Relaxed surfaces of Mg2Ni3Ga (R-3m)

Miller indices refer to the conventional cell with roughly a = 5.0 Å, c = 11.7 Å. A slab's termination, or an adsorbate's site, needn't be the most stable one. Unless it was free, the lattice is the bulk crystal's, which may come from another functional.

A (0001) slab (8 Ga, 16 Mg and 24 Ni atoms), relaxed in r2SCAN:
48
Lattice="4.9707 0 0 0 8.6095 0 0 0 29.5009" pbc="T T F"
Ga 0 8.593 7.214
Mg 2.485 1.499 7.747
Mg 0 5.689 7.821
Ni 0 1.495 8.988
Ni 1.265 7.858 9.038
Ni 3.706 7.858 9.038
Ni 1.273 3.619 9.087
Ni 3.698 3.619 9.087
Ni 2.485 5.689 9.117
Mg 2.485 1.43 10.493
Mg 0 5.744 10.545
Ga 0 2.888 10.937
Ga 2.485 7.153 10.963
Mg 0 0.007 11.406
Mg 2.485 4.299 11.461
Ni 2.485 0.004 12.839
Ni 1.237 2.15 12.839
Ni 3.733 2.15 12.839
Ni 0 4.294 12.868
Ni 1.242 6.462 12.87
Ni 3.728 6.462 12.87
Mg 0 8.601 14.238
Mg 2.485 4.313 14.265
Ga 2.485 1.44 14.737
Ga 0 5.734 14.764
Mg 0 2.862 15.236
Mg 2.485 7.183 15.263
Ni 1.243 0.712 16.631
Ni 3.728 0.712 16.631
Ni 2.485 2.88 16.633
Ni 1.248 5.025 16.662
Ni 3.723 5.025 16.662
Ni 0 7.171 16.662
Mg 0 2.875 18.04
Mg 2.485 7.167 18.095
Ga 0 0.021 18.537
Ga 2.485 4.287 18.564
Mg 2.485 1.431 18.956
Mg 0 5.745 19.008
Ni 0 1.485 20.384
Ni 1.213 3.556 20.414
Ni 3.758 3.556 20.414
Ni 2.485 5.679 20.513
Ni 1.221 7.926 20.463
Ni 3.75 7.926 20.463
Mg 2.485 1.486 21.68
Mg 0 5.675 21.754
Ga 2.485 7.191 22.287

A (0001) slab (4 Ga, 8 Mg and 12 Ni atoms), relaxed in r2SCAN with the first 10 atoms held:
24
Lattice="4.9707 0 0 -2.4853 4.3047 0 0 0 29.0085" pbc="T T F"
Mg 0 0 11.448
Ni 2.485 0 12.853
Ni -1.243 2.152 12.853
Ni 1.243 2.152 12.853
Mg 0 0 14.258
Ga 2.485 1.435 14.75
Mg 0 2.87 15.243
Ni 1.243 0.717 16.648
Ni 3.728 0.717 16.648
Ni 2.485 2.87 16.648
Ga 0 0 7.224
Mg 2.485 1.435 7.717
Ni 0 1.451 9.059
Ni -1.228 3.579 9.059
Ni 1.228 3.579 9.059
Mg 2.485 1.435 10.492
Ga 0 2.87 10.971
Mg 0 2.87 18.062
Ga 0 0 18.574
Mg 2.485 1.435 18.954
Ni 0 1.46 20.444
Ni -1.221 3.575 20.444
Ni 1.221 3.575 20.444
Mg 2.485 1.435 21.66

A (10-11) slab (4 Ga, 8 Mg and 12 Ni atoms), relaxed in r2SCAN with the first 8 atoms held:
24
Lattice="4.7581 0 0 -2.1618 4.2387 0 0 0 28.9099" pbc="T T F"
Mg -0.824 3.419 12.703
Ni 1.515 1.986 13.2
Mg 3.855 0.553 13.697
Ni 1.515 0.529 15.213
Ga 0.435 2.648 15.213
Ni 2.814 2.648 15.213
Mg 3.935 0.504 16.729
Ni -0.646 3.31 17.226
Ga -2.147 4.23 7.069
Ni -1.049 2.137 7.346
Ni 0.216 4.202 7.346
Mg 1.349 2.088 8.612
Ni 3.703 0.646 9.182
Mg -0.891 3.46 9.697
Ni 0.229 1.309 11.188
Ga 2.607 1.318 11.196
Ni 1.534 3.44 11.188
Mg 1.688 1.881 17.713
Ni -0.66 1.864 19.249
Ga -1.741 3.981 19.216
Ni 0.636 3.98 19.249
Mg 1.766 1.833 20.732
Ni 4.096 0.406 21.194
Mg -0.525 3.236 21.703

A (01-12) slab (10 Ga, 20 Mg and 30 Ni atoms), relaxed in r2SCAN:
60
Lattice="4.7581 0 0 0 9.9413 0 0 0 31.488" pbc="T T F"
Ga 4.749 0.001 7.155
Ni 2.303 0.001 7.388
Mg 1.341 2.442 8.015
Mg 1.341 7.501 8.014
Ni 3.7 1.276 8.872
Ni 3.7 8.667 8.872
Ni 3.739 3.801 8.999
Ni 3.739 6.142 8.996
Mg 1.368 4.971 9.728
Mg 1.339 0.001 9.788
Ni 0.244 2.5 10.568
Ga 2.618 2.5 10.608
Ni 0.244 7.442 10.566
Ga 2.619 7.441 10.605
Mg 3.851 0 11.443
Mg 3.878 4.971 11.47
Ni 1.516 1.25 12.301
Ni 1.527 3.72 12.325
Ni 1.526 6.223 12.322
Ni 1.515 8.69 12.298
Mg 3.941 2.484 13.192
Mg 3.94 7.457 13.191
Ga 0.44 4.974 14.038
Ni 2.818 4.974 14.026
Ga 0.438 9.939 14.018
Ni 2.815 9.938 14.01
Mg 1.692 2.484 14.877
Mg 1.696 7.457 14.882
Ni 4.109 1.237 15.737
Ni 4.112 3.728 15.744
Ni 4.112 8.699 15.744
Ni 4.114 6.219 15.75
Mg 1.77 -0.001 16.606
Mg 1.773 4.972 16.611
Ni 0.647 2.482 17.462
Ga 3.026 2.482 17.45
Ni 0.65 7.459 17.478
Ga 3.028 7.459 17.47
Mg 4.283 4.972 18.296
Mg 4.284 9.94 18.297
Ni 1.94 1.233 19.166
Ni 1.938 3.736 19.163
Ni 1.949 6.206 19.187
Ni 1.951 8.707 19.19
Mg 4.345 2.485 20.018
Mg 4.373 7.456 20.045
Ga 0.847 0.015 20.883
Ni 3.221 0.014 20.922
Ga 0.847 4.956 20.88
Ni 3.222 4.956 20.92
Mg 2.126 7.455 21.7
Mg 2.097 2.485 21.76
Ni 4.485 1.314 22.492
Ni 4.485 3.655 22.489
Ni 4.523 6.18 22.616
Ni 4.524 8.73 22.616
Mg 2.125 5.014 23.473
Mg 2.124 9.896 23.474
Ni 1.162 7.455 24.1
Ga 3.475 7.455 24.333

A (02-21) slab (10 Ga, 20 Mg and 30 Ni atoms), relaxed in r2SCAN:
60
Lattice="4.9707 0 0 0 15.4498 0 0 0 24.8945" pbc="T T F"
Ga 0 0.029 7.237
Mg 0 4.122 7.975
Mg 2.485 11.846 7.99
Ni 2.485 5.741 8.348
Ni 0 13.437 8.298
Ni 1.202 1.686 8.378
Ni 3.768 1.686 8.378
Ni 1.307 9.371 8.428
Ni 3.664 9.371 8.428
Mg 0 7.018 8.47
Mg 2.485 14.723 8.452
Ga 2.485 3.512 9.142
Ga 0 11.184 9.122
Mg 2.485 7.663 10.124
Mg 0 15.392 10.133
Ni 2.485 1.349 10.345
Ni 1.23 5.198 10.317
Ni 3.74 5.198 10.317
Ni 1.237 12.889 10.308
Ni 3.734 12.889 10.308
Ni 0 9.039 10.369
Mg 0 2.721 10.61
Mg 2.485 10.439 10.631
Ga 0 6.917 11.436
Ga 2.485 14.63 11.381
Mg 2.485 3.423 12.151
Mg 0 11.149 12.159
Ni 1.247 0.929 12.434
Ni 3.724 0.929 12.434
Ni 0 4.794 12.447
Ni 2.485 12.519 12.447
Ni 1.247 8.66 12.461
Ni 3.724 8.66 12.461
Mg 2.485 6.165 12.743
Mg 0 13.89 12.735
Ga 0 2.671 13.459
Ga 2.485 10.408 13.513
Mg 0 6.868 14.285
Mg 2.485 14.599 14.263
Ni 0 0.55 14.525
Ni 2.485 8.239 14.55
Ni 1.23 4.391 14.577
Ni 3.74 4.391 14.577
Ni 1.237 12.149 14.587
Ni 3.734 12.149 14.587
Mg 2.485 1.925 14.771
Mg 0 9.646 14.762
Ga 2.485 6.076 15.753
Ga 0 13.854 15.773
Mg 0 2.57 16.425
Mg 2.485 10.315 16.442
Ni 1.307 0.217 16.467
Ni 3.664 0.217 16.467
Ni 2.485 3.848 16.547
Ni 1.202 7.902 16.517
Ni 3.768 7.902 16.517
Ni 0 11.601 16.597
Mg 0 5.466 16.92
Mg 2.485 13.192 16.905
Ga 0 9.559 17.658

A (11-23) slab (10 Ga, 20 Mg and 30 Ni atoms), relaxed in r2SCAN:
60
Lattice="8.4885 0 0 2.4235 9.2025 0 0 0 24.7159" pbc="T T F"
Ni 3.192 5.128 7.475
Mg 8.652 8.337 7.941
Mg 7.438 3.804 7.954
Ga 4.155 1.144 8.125
Ga 5.341 5.796 8.071
Ni 8.387 1.078 8.303
Ni 4.658 3.5 8.325
Ni 9.61 5.664 8.319
Mg 3.114 7.601 8.422
Ni 5.933 8.136 8.377
Mg 1.897 3.012 8.452
Ni 6.205 1.709 9.197
Ni 7.365 6.308 9.205
Mg 1.961 0.408 10.038
Mg 3.164 5.024 10.057
Ni 4.011 2.281 10.266
Ga 8.256 2.283 10.29
Ni 8.799 4.587 10.278
Ni 5.2 6.896 10.267
Ga 9.431 6.891 10.3
Ni 10.046 9.174 10.252
Mg 6.034 4.19 10.546
Mg 7.258 8.8 10.564
Ni 1.818 2.87 11.33
Ni 3.02 7.468 11.336
Mg 6.09 1.58 12.086
Mg 7.295 6.174 12.083
Ni 3.273 1.149 12.358
Ga 3.88 3.449 12.36
Ni 8.121 3.438 12.359
Ni 4.485 5.75 12.358
Ga 5.089 8.051 12.356
Ni 9.337 8.062 12.357
Mg 0.456 0.718 12.63
Mg 1.674 5.326 12.633
Ni 5.95 4.032 13.38
Ni 7.151 8.63 13.386
Mg 1.712 2.701 14.152
Mg 2.936 7.31 14.17
Ni 2.535 0.017 14.449
Ga 6.779 0.014 14.426
Ni 3.769 4.604 14.449
Ga 8.027 4.609 14.416
Ni 8.659 6.913 14.438
Ni 7.412 2.326 14.464
Mg 4.585 1.89 14.678
Mg 5.806 6.476 14.659
Ni 0.341 0.589 15.519
Ni 1.604 5.192 15.511
Ni 3.037 3.364 16.339
Mg 5.856 3.899 16.294
Mg 7.073 8.488 16.264
Ni 6.647 1.22 16.413
Ni 7.848 5.836 16.397
Ni 4.311 8 16.391
Ga 2.391 1.153 16.591
Ga 3.628 5.704 16.645
Mg 8.806 3.163 16.775
Mg 10.02 7.696 16.762
Ni 5.778 6.372 17.241

A (11-20) slab (5 Ga, 10 Mg and 15 Ni atoms), relaxed in r2SCAN with the first 12 atoms held:
30
Lattice="4.7581 0 0 -0.4346 6.8672 0 0 0 25.504" pbc="T T F"
Ni 1.081 1.717 10.888
Ni 3.243 5.15 10.888
Ga 0 0 12.131
Ni 2.379 0 12.131
Mg 3.42 2.586 12.131
Mg 0.904 4.281 12.131
Ni 1.081 1.717 13.373
Ni 3.243 5.15 13.373
Mg 3.5 0.848 14.616
Ni -0.217 3.434 14.616
Ga 2.162 3.434 14.616
Mg 0.824 6.02 14.616
Ga 0 0 7.16
Mg 3.387 2.504 7.301
Mg 0.936 4.363 7.301
Ni 2.379 0 7.419
Ni 1.049 1.759 8.349
Ni 3.274 5.108 8.349
Mg 3.503 0.842 9.71
Ni -0.217 3.434 9.676
Ga 2.162 3.434 9.675
Mg 0.82 6.025 9.71
Ni 1.081 1.695 15.842
Ni 3.242 5.172 15.842
Ni 2.379 0 17.031
Mg 3.437 2.541 17.112
Mg 0.886 4.326 17.112
Ga 0 0 17.278
Ni 1.123 1.9 18.103
Ni 3.201 4.968 18.103

A (01-15) slab (12 Ga, 24 Mg and 36 Ni atoms), relaxed in r2SCAN:
72
Lattice="8.4885 0 0 -2.9107 9.5057 0 0 0 26.3972" pbc="T T F"
Ni 1.721 3.126 7.433
Mg 6.129 1.873 7.993
Mg 4.615 6.615 8.001
Ga 3.828 3.772 8.074
Ga 2.37 8.525 8.141
Mg 3.049 0.962 8.344
Ni 0.337 1.443 8.312
Ni -0.373 3.744 8.305
Mg 1.592 5.66 8.339
Ni -1.18 6.2 8.327
Ni -1.867 8.463 8.332
Ni 5.909 4.41 9.091
Ni 4.473 9.165 9.113
Mg 1.685 3.116 9.997
Mg 0.212 7.862 9.961
Ni 5.175 0.32 10.106
Ni 4.493 2.666 10.126
Ni 3.743 5.053 10.133
Ni 2.992 7.381 10.112
Ga 0.959 0.285 10.232
Ga -0.518 5.048 10.225
Mg 7.324 2.24 10.47
Mg 5.853 6.994 10.471
Ni 3.039 0.933 11.189
Ni 1.572 5.677 11.188
Mg 4.317 9.12 11.947
Mg 5.78 4.369 11.951
Ni 0.869 1.552 12.231
Ga 5.105 1.567 12.157
Ni 0.128 3.951 12.227
Ni -0.596 6.306 12.231
Ga 3.64 6.309 12.165
Ni -1.324 8.702 12.235
Mg 2.932 3.494 12.437
Mg 1.462 8.249 12.423
Ni 7.156 2.182 13.201
Ni 5.692 6.951 13.196
Mg 2.897 0.884 13.974
Mg 1.428 5.638 13.96
Ni 5.684 0.43 14.162
Ga 0.72 2.824 14.232
Ni 4.955 2.827 14.167
Ni 4.231 5.181 14.171
Ga -0.746 7.565 14.24
Ni 3.491 7.581 14.166
Mg -1.421 4.764 14.446
Mg 0.043 0.013 14.451
Ni 2.788 3.455 15.209
Ni 1.32 8.2 15.209
Mg 6.995 2.139 15.926
Mg 5.524 6.893 15.927
Ga 4.877 4.085 16.172
Ga 3.401 8.847 16.165
Ni 1.368 1.752 16.285
Ni 0.617 4.08 16.265
Ni -0.133 6.467 16.271
Ni -0.815 8.813 16.291
Mg 4.148 1.271 16.436
Mg 2.675 6.017 16.401
Ni 6.939 4.723 17.306
Ni 5.464 9.474 17.285
Ni 6.226 0.67 18.065
Ni 5.54 2.932 18.07
Mg 2.768 3.472 18.058
Ni 4.733 5.389 18.092
Ni 4.022 7.689 18.085
Mg 1.31 8.17 18.053
Ga 1.99 0.608 18.256
Ga 0.532 5.36 18.323
Mg -0.255 2.517 18.397
Mg -1.77 7.26 18.404
Ni 2.639 6.006 18.964

A (21-31) slab (14 Ga, 28 Mg and 42 Ni atoms), relaxed in r2SCAN:
84
Lattice="9.5162 0 0 1.7271 10.5964 0 0 0 25.5947" pbc="T T F"
Ni 3.206 4.769 7.449
Mg 3.388 0.223 7.571
Mg 8.132 0.215 7.569
Ga 2.072 2.735 7.841
Ga 6.873 2.762 7.941
Ni 4.481 2.759 8.127
Ni 5.374 7.903 8.128
Ni 10.175 7.921 8.132
Ni 9.233 2.664 8.187
Mg 10.28 5.206 8.498
Mg 5.556 5.234 8.584
Ni 5.798 0.874 8.825
Ni 1.08 0.865 8.851
Mg 3.054 6.936 8.954
Mg 7.832 6.952 8.981
Ni 7.967 4.15 9.535
Ga 1.806 9.429 9.515
Ga 6.561 9.417 9.475
Ni 3.213 4.128 9.624
Ni 4.158 9.431 9.62
Ni 8.916 9.42 9.596
Mg 3.408 1.365 10.241
Mg 8.164 1.346 10.252
Ni 5.419 7.46 10.395
Ni 10.18 7.462 10.396
Mg 0.9 3.009 10.616
Mg 5.651 3.013 10.615
Ni 1.095 0.195 11.198
Ni 5.847 0.202 11.165
Ni 1.938 5.5 11.224
Ga 4.316 5.51 11.221
Ni 6.698 5.51 11.195
Ga 9.077 5.511 11.175
Mg 2.997 8.017 11.801
Mg 7.755 8.026 11.79
Ni 3.229 3.554 12.022
Ni 7.987 3.563 11.98
Mg 5.248 9.667 12.169
Mg 10.008 9.663 12.179
Ga 2.163 1.586 12.809
Ni 4.541 1.589 12.797
Ga 6.919 1.592 12.786
Ni 9.299 1.589 12.797
Ni 5.404 6.887 12.797
Ni 10.162 6.887 12.797
Mg 0.801 4.111 13.416
Mg 5.56 4.107 13.426
Ni 2.822 10.212 13.615
Ni 7.58 10.22 13.573
Mg 3.054 5.748 13.804
Mg 7.812 5.757 13.794
Ni 3.235 2.976 14.429
Ni 7.986 2.983 14.396
Ga 1.732 8.263 14.42
Ni 4.111 8.265 14.4
Ga 6.493 8.265 14.373
Ni 8.871 8.274 14.371
Mg 3.431 0.165 14.98
Mg 8.182 0.169 14.978
Ni 5.39 6.314 15.2
Ni 10.145 6.313 15.199
Mg 0.918 1.832 15.343
Mg 5.674 1.813 15.354
Ni 6.651 4.344 15.975
Ni 1.893 4.354 15.999
Ni 7.596 9.647 15.97
Ga 9.003 4.345 16.08
Ga 4.248 4.357 16.12
Ni 2.842 9.625 16.06
Mg 2.977 6.822 16.613
Mg 7.755 6.839 16.64
Ni 8.002 2.313 16.743
Ni 3.283 2.304 16.769
Mg 5.252 8.54 17.01
Mg 10.045 8.569 17.097
Ni 9.365 0.515 17.407
Ni 4.601 0.419 17.468
Ni 5.435 5.871 17.467
Ni 10.15 5.853 17.463
Ga 2.208 0.416 17.654
Ga 7.01 0.444 17.754
Mg 0.95 2.963 18.025
Mg 5.693 2.955 18.024
Ni 7.603 9.006 18.145

A (12-32) slab (14 Ga, 28 Mg and 42 Ni atoms), relaxed in r2SCAN:
84
Lattice="8.4885 0 0 2.1799 12.2307 0 0 0 25.2708" pbc="T T F"
Ga 10.648 12.208 7.248
Ni 1.276 6.359 7.367
Mg 6.449 2.019 7.655
Mg 3.271 8.142 7.667
Ni 0.624 1.996 8.129
Ni 3.303 5.315 8.143
Ni 5.994 8.174 8.143
Ni 8.657 11.387 8.176
Mg 3.409 2.545 8.342
Mg 8.764 8.647 8.304
Ga 1.188 4.288 8.537
Ga 6.52 10.454 8.571
Ni 5.344 4.341 8.804
Ni 2.269 10.468 8.821
Mg 7.482 6.098 8.972
Mg 2.165 0.013 9.119
Ni 4.927 0.369 9.446
Ni 7.664 3.447 9.52
Ni 1.832 6.522 9.546
Ni 4.517 9.548 9.536
Mg 4.657 6.773 9.933
Mg 7.784 0.671 10
Ga 5.563 2.543 10.273
Ni 1.351 2.568 10.286
Ni 6.69 8.657 10.286
Ga 2.443 8.663 10.356
Mg 3.345 4.408 10.695
Mg 8.692 10.496 10.705
Ni 6.199 4.719 11.048
Ni 3.509 1.648 11.069
Ni 8.859 7.77 11.095
Ni 3.07 10.812 11.111
Mg 8.991 5.022 11.431
Mg 5.848 11.121 11.45
Ni 5.679 0.746 11.821
Ga 6.799 6.865 11.843
Ga 1.462 0.758 11.871
Ni 2.541 6.862 11.874
Mg 7.738 2.628 12.224
Mg 4.602 8.724 12.262
Ni 2.06 2.922 12.64
Ni 4.728 5.972 12.635
Ni 7.397 9.022 12.631
Ni 10.063 12.087 12.635
Mg 4.854 3.22 13.009
Mg 1.719 9.315 13.047
Ga 2.657 5.079 13.428
Ni 6.915 5.082 13.396
Ni 3.778 11.198 13.45
Ga 7.995 11.185 13.399
Mg 3.609 0.823 13.821
Mg 8.954 6.922 13.84
Ni 6.386 1.132 14.16
Ni 9.086 4.174 14.176
Ni 3.258 7.224 14.222
Ni 5.947 10.296 14.201
Mg 0.764 1.448 14.565
Mg 6.112 7.536 14.576
Ga 7.013 3.281 14.914
Ni 2.766 3.287 14.985
Ga 3.894 9.401 14.998
Ni 8.106 9.376 14.985
Mg 4.8 5.171 15.338
Mg 10.161 11.273 15.271
Ni 4.939 2.396 15.735
Ni 7.625 5.422 15.725
Ni 1.793 8.497 15.751
Ni 4.53 11.575 15.825
Mg 7.291 11.931 16.152
Mg 1.974 5.846 16.299
Ni 7.188 1.476 16.45
Ni 4.113 7.603 16.467
Ga 2.937 1.49 16.7
Ga 8.269 7.655 16.734
Mg 6.048 9.399 16.929
Mg 0.693 3.297 16.967
Ni 0.8 0.557 17.095
Ni 3.462 3.77 17.128
Ni 6.154 6.629 17.128
Ni 8.833 9.948 17.141
Mg 6.185 3.802 17.604
Mg 3.007 9.925 17.615
Ni 8.181 5.585 17.904
Ga 9.477 11.967 18.023

A (10-14) slab (5 Ga, 10 Mg and 15 Ni atoms), relaxed in r2SCAN with the first 12 atoms held:
30
Lattice="4.9707 0 0 0 6.8809 0 0 0 25.0194" pbc="T T F"
Ni 2.485 2.839 10.736
Ga 0 6.28 10.736
Ni 1.243 1.044 11.924
Ni 3.728 1.044 11.924
Mg 0 3.614 11.909
Mg 2.485 5.355 11.939
Ga 2.485 2.689 13.111
Ni 0 6.13 13.111
Mg 2.485 0.024 14.283
Mg 0 1.764 14.313
Ni 1.243 4.334 14.298
Ni 3.728 4.334 14.298
Mg 0 3.791 7.257
Mg 2.485 5.758 7.278
Ni 1.223 1.267 7.359
Ni 3.748 1.267 7.359
Ga 2.485 2.979 8.297
Ni 0 6.375 8.313
Ni 1.245 4.616 9.534
Ni 3.725 4.616 9.534
Mg 2.485 0.347 9.604
Mg 0 2.045 9.608
Ni 2.485 2.591 15.517
Ga 0 5.966 15.464
Ni 1.214 0.79 16.633
Ni 3.757 0.79 16.633
Mg 0 3.327 16.694
Mg 2.485 5.207 16.825
Ni 0 5.893 17.732
Ga 2.485 2.348 17.856

A (20-25) slab (14 Ga, 28 Mg and 42 Ni atoms), relaxed in r2SCAN:
84
Lattice="9.9413 0 0 -2.4853 10.4446 0 0 0 25.2694" pbc="T T F"
Ga 0.012 0.041 7.207
Mg -0.007 4.221 7.488
Mg 4.98 4.263 7.505
Ni 1.292 1.824 8.076
Ni 8.652 1.817 8.079
Ni 0.018 7.044 8.052
Ni 4.953 7.052 8.058
Ni 3.757 1.879 8.157
Ni 6.186 1.873 8.16
Mg 0.075 9.819 8.479
Mg 4.899 9.819 8.474
Ga 2.488 3.771 8.622
Ga 7.456 3.756 8.657
Mg 2.484 7.942 8.814
Mg 7.46 7.938 8.788
Ni 0.002 0.346 9.525
Ni 4.97 0.351 9.478
Ni -1.217 5.57 9.519
Ni 1.215 5.57 9.514
Ni 3.752 5.577 9.515
Ni 6.193 5.576 9.519
Mg 0.003 3.081 10.157
Mg 4.968 3.101 10.175
Ga -0.009 7.492 10.303
Ga 4.981 7.494 10.309
Mg 2.49 1.397 10.485
Mg 7.453 1.394 10.485
Ni 2.477 4.136 11.044
Ni 1.255 9.341 11.047
Ni 3.712 9.341 11.043
Ni 7.464 4.145 11.072
Ni -1.257 9.349 11.07
Ni 6.231 9.35 11.067
Mg 2.483 6.863 11.659
Mg 7.459 6.861 11.672
Ga 4.972 0.773 11.841
Ga -0.002 0.772 11.894
Mg -0.006 5.16 12.056
Mg 4.978 5.171 12.063
Ni 1.243 2.659 12.635
Ni 3.732 2.656 12.635
Ni 6.213 2.659 12.635
Ni 8.695 2.661 12.635
Ni 0 7.881 12.635
Ni 4.971 7.881 12.635
Mg 7.449 0.146 13.207
Mg 2.491 0.157 13.214
Ga 2.488 4.546 13.375
Ga 7.454 4.544 13.429
Mg 2.482 8.901 13.598
Mg 7.459 8.899 13.611
Ni 0.008 1.181 14.226
Ni 4.963 1.172 14.198
Ni -1.255 6.421 14.223
Ni 1.257 6.413 14.2
Ni 3.711 6.412 14.203
Ni 6.229 6.421 14.227
Mg -0.004 3.921 14.784
Mg 4.974 3.924 14.784
Ga 0.009 8.27 14.966
Ga 4.96 8.268 14.96
Mg 2.482 2.237 15.112
Mg 7.458 2.216 15.095
Ni 2.483 4.971 15.745
Ni 3.748 10.186 15.75
Ni 7.456 4.967 15.791
Ni -1.215 10.192 15.755
Ni 1.217 10.192 15.751
Ni 6.189 10.185 15.755
Mg 2.481 7.824 16.482
Mg 7.458 7.82 16.456
Ga -0.003 1.546 16.647
Ga 4.971 1.561 16.612
Mg -0.075 5.943 16.79
Mg 5.042 5.943 16.795
Ni 6.241 3.444 17.11
Ni 8.669 3.438 17.113
Ni 1.194 3.493 17.193
Ni 3.774 3.501 17.19
Ni -0.018 8.718 17.217
Ni 4.988 8.71 17.211
Mg 2.492 1.096 17.782
Mg 7.447 1.055 17.765
Ga 2.473 5.276 18.062

A (10-17) slab (14 Ga, 28 Mg and 42 Ni atoms), relaxed in r2SCAN:
84
Lattice="4.9707 0 0 0 21.4749 0 0 0 24.9708" pbc="T T F"
Ni 2.485 1.864 7.297
Mg 0 8.233 7.524
Mg 2.485 19.028 7.55
Ga 0 5.317 7.924
Ga 2.485 16.105 7.961
Ni 1.248 10.625 8.075
Ni 3.723 10.625 8.075
Ni 1.244 21.412 8.081
Ni 3.727 21.412 8.081
Mg 0 2.375 8.339
Mg 2.485 13.132 8.455
Ni 2.485 8.752 8.73
Mg 2.485 4.187 8.814
Ni 0 19.533 8.767
Mg 0 15.058 8.938
Ni 1.267 6.704 9.36
Ni 3.703 6.704 9.36
Ga 0 12.126 9.355
Ni 1.222 17.493 9.402
Ni 3.748 17.493 9.402
Ga 2.485 1.345 9.506
Ni 0 4.629 10.143
Mg 0 9.265 10.064
Mg 2.485 19.995 10.114
Ni 2.485 15.393 10.163
Mg 0 0.192 10.503
Mg 2.485 10.929 10.454
Ga 2.485 8.03 10.946
Ni 1.236 13.434 10.942
Ni 3.734 13.434 10.942
Ni 1.238 2.688 11.001
Ni 3.733 2.688 11.001
Ga 0 18.79 10.996
Mg 2.485 5.165 11.464
Mg 0 15.944 11.552
Ni 0 11.444 11.716
Ni 2.485 0.719 11.789
Mg 0 6.859 11.845
Mg 2.485 17.601 11.901
Ga 0 4.024 12.485
Ni 1.243 9.395 12.451
Ni 3.728 9.395 12.451
Ga 2.485 14.762 12.485
Ni 1.243 20.128 12.52
Ni 3.728 20.128 12.52
Mg 0 1.19 13.125
Mg 2.485 11.922 13.07
Ni 2.485 7.33 13.182
Ni 0 18.079 13.255
Mg 0 13.58 13.418
Mg 2.485 2.883 13.507
Ga 2.485 0.019 14.025
Ni 1.238 5.361 13.97
Ni 3.733 5.361 13.97
Ga 0 10.734 13.975
Ni 1.236 16.09 14.029
Ni 3.734 16.09 14.029
Mg 0 7.856 14.468
Mg 2.485 18.595 14.517
Ni 0 3.42 14.827
Ni 2.485 14.131 14.807
Mg 2.485 9.528 14.857
Mg 0 20.258 14.907
Ga 2.485 6.704 15.465
Ni 1.267 1.345 15.611
Ni 3.703 1.345 15.611
Ni 1.222 12.031 15.568
Ni 3.748 12.031 15.568
Ga 0 17.398 15.616
Mg 0 14.465 16.032
Mg 2.485 3.861 16.157
Ni 0 9.991 16.203
Ni 2.485 20.772 16.241
Mg 2.485 16.392 16.515
Mg 0 5.673 16.632
Ni 1.244 8.111 16.89
Ni 3.727 8.111 16.89
Ni 1.248 18.898 16.896
Ni 3.723 18.898 16.896
Ga 0 2.732 17.047
Ga 2.485 13.419 17.01
Mg 2.485 10.496 17.42
Mg 0 21.29 17.447
Ni 2.485 6.185 17.674
